Relaxed point defects in ScTi4N5 (C2/m)

Each is one defect in a periodic cell, named by the atoms that it adds and removes. Nearby atoms may have rearranged, and its site needn't be the most stable one. Unless it was free, the lattice is the bulk crystal's, which may come from another functional.

One N vacancy (N39Sc8Ti32), relaxed in r2SCAN:
79
Lattice="3.6497 -6.0472 -6.4586 -7.2993 0 12.9172 -10.0386 0 -0.0002" pbc="T T T"
N -0.45 -4.538 -4.487
Ti -6.797 -4.479 -3.879
N -3.194 -4.543 -3.229
N 1.825 -3.029 -3.229
Ti 0.408 -4.479 -2.58
Ti -4.57 -3.01 -2.602
N -5.939 -4.538 -1.972
N -0.918 -3.024 -1.975
Ti -7.304 -3.064 -1.352
Ti -2.28 -4.559 -1.343
Ti -2.279 -1.533 -1.322
N -8.617 -4.54 -0.672
N -3.587 -3.019 -0.669
N -8.605 -1.508 -0.667
Sc -4.998 -4.529 -0.003
Sc 0 -3.024 0
Sc -5.041 -1.518 0.003
Sc -0.012 0 0.01
N -1.433 -4.539 0.667
N -6.451 -3.028 0.669
N -1.422 -1.507 0.672
N -6.451 0 0.666
Ti -2.779 0 1.224
Ti -7.76 -4.514 1.322
Ti -7.758 -1.489 1.343
Ti -2.734 -2.984 1.352
N -4.099 -4.536 1.977
N -9.12 -3.023 1.975
N -4.1 -1.509 1.972
N -9.13 0 1.971
Ti -10.514 -4.525 2.607
Ti -5.469 -3.037 2.602
Ti -10.447 -1.569 2.58
Ti -5.431 0 2.592
N -6.844 -4.529 3.229
N -1.825 -3.018 3.229
N -6.844 -1.504 3.229
Ti -3.174 -4.525 3.851
Ti -8.219 -3.037 3.856
Ti -3.242 -1.569 3.879
Ti -8.257 0 3.866
N -9.589 -4.536 4.481
N -4.568 -3.023 4.483
N -9.589 -1.509 4.487
N -4.558 0 4.487
Ti -5.928 -4.514 5.136
Ti -10.954 -2.984 5.106
Ti -5.93 -1.489 5.115
Ti -10.909 0 5.234
N -12.255 -4.539 5.791
N -7.237 -3.028 5.789
N -12.266 -1.507 5.787
N -7.237 0 5.792
Sc -13.676 0 6.448
Sc -8.69 -4.529 6.461
Sc -3.65 -3.024 6.459
Sc -8.648 -1.518 6.455
N -5.072 -4.54 7.13
N -10.101 -3.019 7.128
N -5.083 -1.508 7.126
N -10.089 0 7.127
Ti -11.408 -4.559 7.802
Ti -6.384 -3.064 7.811
Ti -11.409 -1.533 7.781
Ti -6.378 0 7.807
N -12.77 -3.024 8.434
N -7.749 -1.511 8.436
N -12.77 0 8.442
Ti -9.157 0 9.05
Ti -9.118 -3.01 9.061
Ti -14.164 -1.522 9.066
N -10.494 -1.518 9.688
N -5.474 0 9.688
Ti -6.824 -1.522 10.31
Ti -11.83 0 10.326
N -13.239 -1.511 10.939
N -8.217 0 10.933
Ti -14.61 0 11.568
N -10.899 0 12.249
